Relaxed surfaces of FePt (P4/mmm)

Miller indices refer to the conventional cell with roughly a = 2.7 Å, c = 3.7 Å. A slab's termination, or an adsorbate's site, needn't be the most stable one. Unless it was free, the lattice is the bulk crystal's, which may come from another functional.

A (110) slab (7 Fe and 7 Pt atoms, net moment 25.3 μB), relaxed in r2SCAN:
14
Lattice="3.7257 0 0 0 3.8642 0 0 0 25.8126" pbc="T T F"
Fe 0 0 7.139
Pt 1.863 1.932 7.157
Pt 1.863 0 9.05
Fe 0 1.932 9.023
Fe 0 0 10.979
Pt 1.863 1.932 10.976
Pt 1.863 0 12.906
Fe 0 1.932 12.906
Fe 0 0 14.834
Pt 1.863 1.932 14.836
Pt 1.863 0 16.763
Fe 0 1.932 16.79
Fe 0 0 18.674
Pt 1.863 1.932 18.656

A (321) slab (14 Fe and 14 Pt atoms, net moment 51.2 μB), relaxed in r2SCAN:
28
Lattice="5.3677 0 0 -1.5868 6.978 0 0 0 23.8741" pbc="T T F"
Fe 3.534 6.954 7.174
Pt 0.874 6.704 7.274
Pt 4.015 4.524 7.85
Fe 1.396 4.228 7.882
Fe 3.811 1.908 8.414
Pt 1.106 1.729 8.502
Pt 2.514 6.266 9.37
Fe -0.2 6.21 9.517
Fe 2.602 3.627 9.93
Pt -0.089 3.587 10.054
Pt 2.726 1.136 10.791
Fe 0.034 1.054 10.893
Fe 1.091 5.512 11.547
Pt 3.774 5.363 11.608
Fe 4.08 2.852 12.327
Pt 1.398 3.001 12.266
Fe 1.357 0.333 12.981
Pt 4.032 0.25 13.083
Pt -0.107 4.777 13.821
Fe 2.57 4.738 13.944
Fe 0.005 2.154 14.358
Pt 2.658 2.098 14.504
Pt -1.302 6.636 15.372
Fe 1.361 6.456 15.46
Pt 1.157 3.84 16.024
Fe 3.776 4.136 15.992
Pt 4.297 1.66 16.6
Fe 1.637 1.411 16.7

A (203) slab (24 Fe and 24 Pt atoms, net moment 88.1 μB), relaxed in r2SCAN:
48
Lattice="5.4648 0 0 0 11.0777 0 0 0 25.2475" pbc="T T F"
Fe 0 0.542 7.325
Pt 1.377 2.666 7.78
Pt 4.087 2.666 7.78
Fe 0 4.833 8.02
Fe 2.732 4.878 8.019
Pt 1.363 7.015 8.609
Pt 4.101 7.015 8.609
Fe 0 9.216 8.77
Fe 2.732 9.157 8.89
Pt 1.388 0.25 9.356
Pt 4.077 0.25 9.356
Fe 0 2.443 9.945
Fe 2.732 2.441 9.958
Pt 1.366 4.72 10.276
Pt 4.098 4.72 10.276
Fe 2.732 6.943 10.836
Fe 0 6.964 10.825
Pt 1.367 9.261 11.168
Pt 4.098 9.261 11.168
Fe 0 0.428 11.735
Fe 2.732 0.431 11.767
Pt 1.365 2.732 12.18
Pt 4.1 2.732 12.18
Fe 0 5.012 12.628
Fe 2.732 5.012 12.62
Pt 1.367 7.292 13.067
Pt 4.097 7.292 13.067
Fe 0 9.593 13.481
Fe 2.732 9.596 13.512
Pt 1.366 0.763 14.08
Pt 4.099 0.763 14.08
Fe 0 3.081 14.412
Fe 2.732 3.06 14.423
Pt 1.366 5.304 14.971
Pt 4.099 5.304 14.971
Fe 0 7.583 15.289
Fe 2.732 7.581 15.303
Pt 1.345 9.774 15.892
Pt 4.12 9.774 15.892
Fe 0 0.867 16.358
Fe 2.732 0.808 16.478
Pt 1.369 3.009 16.639
Pt 4.096 3.009 16.639
Fe 0 5.146 17.228
Fe 2.732 5.191 17.227
Pt 1.355 7.358 17.468
Pt 4.11 7.358 17.468
Fe 2.732 9.482 17.923

A (213) slab (12 Fe and 12 Pt atoms, net moment 44.2 μB), relaxed in r2SCAN:
24
Lattice="5.3677 0 0 1.3909 5.9494 0 0 0 23.8012" pbc="T T F"
Fe 1.567 5.878 7.19
Pt 4.329 5.86 7.305
Pt 2.77 3.739 8.029
Fe 5.428 3.718 7.991
Pt 1.269 1.602 8.753
Fe 3.955 1.609 8.837
Pt 6.607 5.372 9.682
Fe 3.889 5.358 9.788
Fe 2.545 3.183 10.62
Pt 5.253 3.174 10.569
Pt 3.866 0.985 11.45
Fe 1.176 0.99 11.46
Fe 1.214 4.726 12.341
Pt 3.892 4.731 12.352
Pt 2.505 2.542 13.232
Fe 5.213 2.533 13.181
Fe 3.869 0.358 14.013
Pt 1.15 0.344 14.119
Pt 1.121 4.114 15.048
Fe 3.802 4.107 14.964
Fe 2.33 1.998 15.81
Pt 4.988 1.977 15.772
Pt 4.819 5.805 16.496
Fe 2.213 5.787 16.612

A (211) slab (18 Fe and 18 Pt atoms, net moment 66.3 μB), relaxed in r2SCAN:
36
Lattice="5.3677 0 0 2.39 8.926 0 0 0 24.6699" pbc="T T F"
Fe 7.45 8.808 7.138
Pt 4.783 8.63 7.325
Fe 3.672 1.965 8.193
Pt 2.602 6.57 8.247
Pt 0.968 1.809 8.31
Fe 5.34 6.293 8.314
Fe 2.424 4.051 9.135
Pt 5.057 3.923 9.341
Pt 6.489 8.566 9.461
Fe 3.775 8.503 9.631
Fe 6.535 6.076 10.415
Pt 2.714 1.744 10.551
Pt 3.838 6.013 10.586
Fe 5.375 1.653 10.747
Pt 1.384 3.796 11.672
Fe 5.05 8.22 11.696
Fe 4.076 3.669 11.809
Pt 2.359 8.055 11.834
Pt 5.399 5.89 12.835
Fe 1.292 1.349 12.861
Pt 3.984 1.222 12.998
Fe 2.708 5.724 12.974
Fe 5.36 3.366 13.923
Pt 2.654 3.275 14.119
Pt 3.919 7.931 14.084
Fe 6.591 7.868 14.255
Fe 3.983 5.441 15.039
Pt 6.637 5.379 15.209
Pt 0.31 1.096 15.329
Fe 2.944 0.968 15.535
Pt 4.399 3.209 16.36
Pt 5.156 7.375 16.423
Fe 2.417 7.652 16.355
Fe 1.696 3.054 16.477
Pt 2.974 5.315 17.345
Fe 5.675 5.137 17.532

A (312) slab (14 Fe and 14 Pt atoms, net moment 51.1 μB), relaxed in r2SCAN:
28
Lattice="5.3677 0 0 -0.1959 6.6111 0 0 0 24.4099" pbc="T T F"
Pt 2.727 0.045 7.197
Fe -0.104 6.512 7.293
Pt 1.232 2.18 7.918
Fe 3.983 2.199 7.968
Fe 2.529 4.466 8.571
Pt 5.181 4.361 8.652
Fe 1.4 0.026 9.435
Pt 4.089 0.002 9.51
Pt 2.738 2.3 10.219
Fe 0.056 2.237 10.28
Pt 1.339 4.499 10.997
Fe 4.024 4.477 11.089
Pt 0.119 0.084 11.817
Fe 2.786 0.101 11.848
Fe 1.387 2.281 12.562
Pt 4.054 2.298 12.593
Fe -0.047 4.516 13.321
Pt 2.638 4.494 13.412
Fe 4.117 0.145 14.13
Pt 1.434 0.082 14.191
Pt 0.083 2.38 14.9
Fe 2.773 2.356 14.974
Fe 1.447 4.527 15.839
Pt 4.164 4.632 15.758
Fe 0.189 0.184 16.442
Pt 2.941 0.202 16.492
Fe 4.081 2.481 17.117
Pt 1.446 2.337 17.213

A (211) slab (9 Fe and 9 Pt atoms, net moment 32.9 μB), relaxed in r2SCAN:
18
Lattice="4.6202 0 0 -1.3884 5.1851 0 0 0 23.5088" pbc="T T F"
Pt 3.89 2.623 7.203
Fe 0.08 0.097 7.269
Pt 2.365 0.642 8.23
Fe 1.558 3.275 8.197
Fe 0.02 1.447 9.409
Pt -0.685 4.053 9.464
Pt 2.295 2.179 10.574
Fe 1.614 4.772 10.626
Pt 0.694 0.287 11.754
Fe 0 2.88 11.754
Fe 3.006 0.988 12.883
Pt 2.325 3.58 12.935
Pt 0.685 1.706 14.045
Fe -0.02 4.313 14.099
Fe 3.062 2.485 15.311
Pt 2.255 5.117 15.279
Fe 1.308 0.477 16.239
Pt 0.73 3.136 16.306
